Relaxed structures: Fm-3m SrF2(110) on Fd-3m C(110)

3 cells of SrF2(110) on 8 of C(110), with [1-1-2] along [001]; the film is strained by +0.7% and +0.7% in the plane and −0.5% along its normal. The learned potential PET-MAD placed the film on the substrate, for up to three pairs of terminations. DFT then relaxed up to 6 Å on each side of the interface, with the rest of the substrate held and the rest of the film rigid, and the same atoms of each slab alone.

The interface (176 C, 54 F, 16 H and 27 Sr atoms), relaxed in r2SCAN+rVV10:
273
Lattice="0 7.1176 0 -10.0658 0 0 0 0 46.08" pbc="T T F"
H -7.551 1.197 6.912
H -5.034 1.197 6.912
H -2.518 1.197 6.912
H -0.001 1.197 6.912
H -8.808 3.25 6.912
H -6.292 3.25 6.912
H -3.775 3.25 6.912
H -1.259 3.25 6.912
H -7.551 4.755 6.912
H -5.034 4.755 6.912
H -2.518 4.755 6.912
H -0.001 4.755 6.912
H -8.808 6.809 6.912
H -6.292 6.809 6.912
H -3.775 6.809 6.912
H -1.259 6.809 6.912
C -7.55 1.797 7.823
C -5.033 1.797 7.823
C -2.517 1.797 7.823
C 0 1.797 7.823
C -8.808 2.65 7.823
C -6.291 2.65 7.823
C -3.775 2.65 7.823
C -1.258 2.65 7.823
C -7.55 5.356 7.823
C -5.033 5.356 7.823
C -2.517 5.356 7.823
C 0 5.356 7.823
C -8.808 6.209 7.823
C -6.291 6.209 7.823
C -3.775 6.209 7.823
C -1.258 6.209 7.823
C -8.808 0.003 9.051
C -6.292 0.003 9.051
C -3.775 0.003 9.051
C -1.259 0.003 9.051
C -7.55 0.886 9.052
C -5.033 0.886 9.052
C -2.517 0.886 9.052
C 0 0.886 9.052
C -8.808 3.561 9.051
C -6.292 3.561 9.051
C -3.775 3.561 9.051
C -1.259 3.561 9.051
C -7.55 4.444 9.052
C -5.033 4.444 9.052
C -2.517 4.444 9.052
C 0 4.444 9.052
C -7.549 1.778 10.308
C -5.033 1.778 10.308
C -2.516 1.778 10.308
C 0 1.778 10.308
C -8.808 2.669 10.307
C -6.292 2.669 10.307
C -3.775 2.669 10.307
C -1.259 2.669 10.307
C -7.549 5.337 10.308
C -5.033 5.337 10.308
C -2.516 5.337 10.308
C 0 5.337 10.308
C -8.808 6.228 10.307
C -6.292 6.228 10.307
C -3.775 6.228 10.307
C -1.259 6.228 10.307
C -8.808 0 11.562
C -6.291 0 11.562
C -3.775 0 11.562
C -1.258 0 11.562
C -7.549 0.89 11.562
C -5.033 0.89 11.562
C -2.517 0.89 11.562
C 0 0.89 11.562
C -8.808 3.559 11.562
C -6.291 3.559 11.562
C -3.775 3.559 11.562
C -1.258 3.559 11.562
C -7.549 4.449 11.562
C -5.033 4.449 11.562
C -2.517 4.449 11.562
C 0 4.449 11.562
C -7.549 1.779 12.82
C -5.033 1.779 12.82
C -2.517 1.779 12.82
C 0 1.779 12.82
C -8.808 2.669 12.82
C -6.291 2.669 12.82
C -3.775 2.669 12.82
C -1.258 2.669 12.82
C -7.549 5.338 12.82
C -5.033 5.338 12.82
C -2.517 5.338 12.82
C 0 5.338 12.82
C -8.808 6.228 12.82
C -6.291 6.228 12.82
C -3.775 6.228 12.82
C -1.258 6.228 12.82
C -8.808 0 14.078
C -6.291 0 14.078
C -3.775 0 14.078
C -1.258 0 14.078
C -7.549 0.89 14.078
C -5.033 0.89 14.078
C -2.517 0.89 14.078
C 0 0.89 14.078
C -8.808 3.559 14.078
C -6.291 3.559 14.078
C -3.775 3.559 14.078
C -1.258 3.559 14.078
C -7.549 4.449 14.078
C -5.033 4.449 14.078
C -2.517 4.449 14.078
C 0 4.449 14.078
C -7.549 1.779 15.337
C -5.033 1.779 15.337
C -2.517 1.779 15.337
C 0 1.779 15.337
C -8.808 2.669 15.337
C -6.291 2.669 15.337
C -3.775 2.669 15.337
C -1.258 2.669 15.337
C -7.549 5.338 15.337
C -5.033 5.338 15.337
C -2.517 5.338 15.337
C 0 5.338 15.337
C -8.808 6.228 15.337
C -6.291 6.228 15.337
C -3.775 6.228 15.337
C -1.258 6.228 15.337
C -8.808 0 16.595
C -6.291 0 16.595
C -3.775 0 16.595
C -1.258 0 16.595
C -7.549 0.89 16.595
C -5.033 0.89 16.595
C -2.517 0.89 16.595
C 0 0.89 16.595
C -8.808 3.559 16.595
C -6.291 3.559 16.595
C -3.775 3.559 16.595
C -1.258 3.559 16.595
C -7.549 4.449 16.595
C -5.033 4.449 16.595
C -2.517 4.449 16.595
C 0 4.449 16.595
C -7.549 1.783 17.85
C -5.037 1.781 17.849
C -2.516 1.782 17.849
C -0.003 1.781 17.85
C -8.809 2.664 17.847
C -6.291 2.667 17.845
C -3.777 2.664 17.849
C -1.258 2.666 17.848
C -5.032 5.34 17.848
C -2.516 5.342 17.85
C -0.002 5.343 17.848
C -8.809 6.222 17.848
C -6.29 6.22 17.847
C -3.775 6.223 17.847
C -1.26 6.225 17.848
C -7.549 5.339 17.852
C -8.811 0.036 19.142
C -6.294 0.028 19.141
C -3.779 0.035 19.144
C -1.262 0.028 19.134
C -7.552 0.85 19.144
C -5.039 0.851 19.135
C -2.519 0.851 19.139
C -0.005 0.851 19.139
C -8.807 3.587 19.141
C -6.295 3.595 19.139
C -3.774 3.591 19.139
C -1.257 3.596 19.145
C -10.064 4.412 19.142
C -7.553 4.415 19.138
C -5.033 4.408 19.143
C -2.518 4.412 19.141
C -7.556 1.883 20.189
C -5.04 1.881 20.19
C -2.522 1.881 20.193
C -0.007 1.878 20.206
C -8.811 2.559 20.207
C -6.293 2.562 20.191
C -3.777 2.561 20.2
C -1.26 2.559 20.186
C -7.551 5.431 20.225
C -5.034 5.439 20.197
C -2.519 5.444 20.195
C -0.004 5.448 20.187
C -8.81 6.119 20.184
C -6.296 6.116 20.195
C -3.78 6.121 20.195
C -1.265 6.132 20.227
F -8.818 0.035 23.034
F -3.705 0.16 23.022
F -7.043 2.544 23.146
F -5.454 4.76 23.068
F -0.33 4.888 23.092
Sr -1.223 0.096 23.19
F -2.121 2.393 23.157
Sr -4.578 2.468 23.248
Sr -7.938 4.829 23.218
Sr -7.943 1.275 25.033
Sr -1.224 3.656 25.046
Sr -4.58 6.027 25.015
F -5.422 1.256 25.13
F -0.372 1.277 25.11
F -8.789 3.642 25.132
F -3.739 3.678 25.14
F -7.095 6.034 25.106
F -2.076 6.028 25.095
F -8.781 0.089 27.112
F -3.741 0.097 27.106
Sr -1.232 0.097 27.137
F -7.099 2.471 27.109
Sr -4.587 2.469 27.148
F -2.07 2.462 27.112
Sr -7.939 4.842 27.142
F -5.431 4.843 27.106
F -0.392 4.852 27.114
Sr -7.944 1.285 29.142
F -5.432 1.281 29.142
F -0.39 1.29 29.142
F -8.787 3.654 29.142
F -3.746 3.663 29.142
Sr -1.233 3.658 29.142
F -7.101 6.036 29.142
Sr -4.588 6.03 29.142
F -2.076 6.026 29.142
F -8.787 0.095 31.174
F -3.746 0.104 31.174
Sr -1.233 0.099 31.174
F -7.101 2.477 31.174
Sr -4.588 2.471 31.174
F -2.076 2.468 31.174
Sr -7.944 4.844 31.174
F -5.432 4.84 31.174
F -0.39 4.849 31.174
Sr -7.944 1.285 33.206
F -5.432 1.281 33.206
F -0.39 1.29 33.206
F -8.787 3.654 33.206
F -3.746 3.663 33.206
Sr -1.233 3.658 33.206
F -7.101 6.036 33.206
Sr -4.588 6.03 33.206
F -2.076 6.026 33.206
Sr -1.234 0.1 35.216
Sr -4.589 2.472 35.216
Sr -7.945 4.845 35.216
F -8.783 0.098 35.251
F -3.747 0.102 35.252
F -7.103 2.475 35.252
F -2.073 2.471 35.251
F -5.428 4.844 35.251
F -0.392 4.847 35.252
F -5.434 1.277 37.242
F -0.387 1.293 37.241
F -8.789 3.649 37.242
F -3.742 3.666 37.241
F -7.098 6.038 37.241
F -2.078 6.022 37.242
Sr -7.944 1.284 37.333
Sr -1.233 3.657 37.333
Sr -4.589 6.029 37.333
Sr -1.233 0.098 39.139
Sr -4.588 2.47 39.139
Sr -7.943 4.843 39.139
F -8.84 0.017 39.267
F -3.69 0.181 39.273
F -2.13 2.389 39.267
F -7.045 2.554 39.273
F -5.485 4.762 39.267
F -0.335 4.926 39.273

The strained slab of Fm-3m SrF2(110) alone (54 F and 27 Sr atoms), relaxed in r2SCAN+rVV10:
81
Lattice="0 7.1176 0 -10.0658 0 0 0 0 30.24" pbc="T T F"
F -8.906 0.071 7.026
F -3.756 0.235 7.021
F -2.195 2.443 7.026
F -7.111 2.608 7.021
F -5.55 4.816 7.026
F -0.4 4.98 7.021
Sr -1.298 0.153 7.156
Sr -4.653 2.526 7.156
Sr -8.008 4.898 7.156
Sr -8.009 1.34 8.959
Sr -1.299 3.712 8.959
Sr -4.654 6.085 8.959
F -5.499 1.332 9.051
F -0.452 1.35 9.051
F -8.854 3.705 9.051
F -3.807 3.722 9.051
F -7.163 6.095 9.051
F -2.143 6.078 9.051
F -8.85 0.152 11.045
F -3.813 0.157 11.044
F -7.168 2.529 11.044
F -2.139 2.525 11.045
F -5.495 4.897 11.045
F -0.458 4.902 11.044
Sr -1.299 0.153 11.078
Sr -4.654 2.526 11.078
Sr -8.009 4.898 11.078
Sr -8.009 1.339 13.088
F -5.497 1.336 13.088
F -0.456 1.345 13.088
F -8.853 3.708 13.088
F -3.811 3.717 13.088
Sr -1.299 3.712 13.088
F -7.167 6.09 13.088
Sr -4.654 6.085 13.088
F -2.142 6.081 13.088
F -8.853 0.149 15.12
F -3.811 0.159 15.12
Sr -1.299 0.153 15.12
F -7.167 2.531 15.12
Sr -4.654 2.526 15.12
F -2.142 2.522 15.12
Sr -8.009 4.898 15.12
F -5.497 4.894 15.12
F -0.456 4.904 15.12
Sr -8.009 1.339 17.152
F -5.497 1.336 17.152
F -0.456 1.345 17.152
F -8.853 3.708 17.152
F -3.811 3.717 17.152
Sr -1.299 3.712 17.152
F -7.167 6.09 17.152
Sr -4.654 6.085 17.152
F -2.142 6.081 17.152
F -8.849 0.153 19.196
F -3.813 0.156 19.198
Sr -1.3 0.154 19.161
F -7.168 2.529 19.198
Sr -4.655 2.526 19.161
F -2.138 2.526 19.196
Sr -8.01 4.899 19.161
F -5.494 4.898 19.196
F -0.458 4.901 19.198
F -5.499 1.331 21.188
F -0.453 1.347 21.186
F -8.854 3.704 21.188
F -3.808 3.72 21.186
F -7.163 6.093 21.186
F -2.144 6.076 21.188
Sr -8.01 1.339 21.279
Sr -1.299 3.711 21.279
Sr -4.654 6.084 21.279
Sr -1.298 0.152 23.085
Sr -4.654 2.525 23.085
Sr -8.009 4.897 23.085
F -8.906 0.071 23.212
F -3.756 0.236 23.219
F -2.195 2.444 23.212
F -7.111 2.608 23.219
F -5.55 4.816 23.212
F -0.4 4.981 23.219
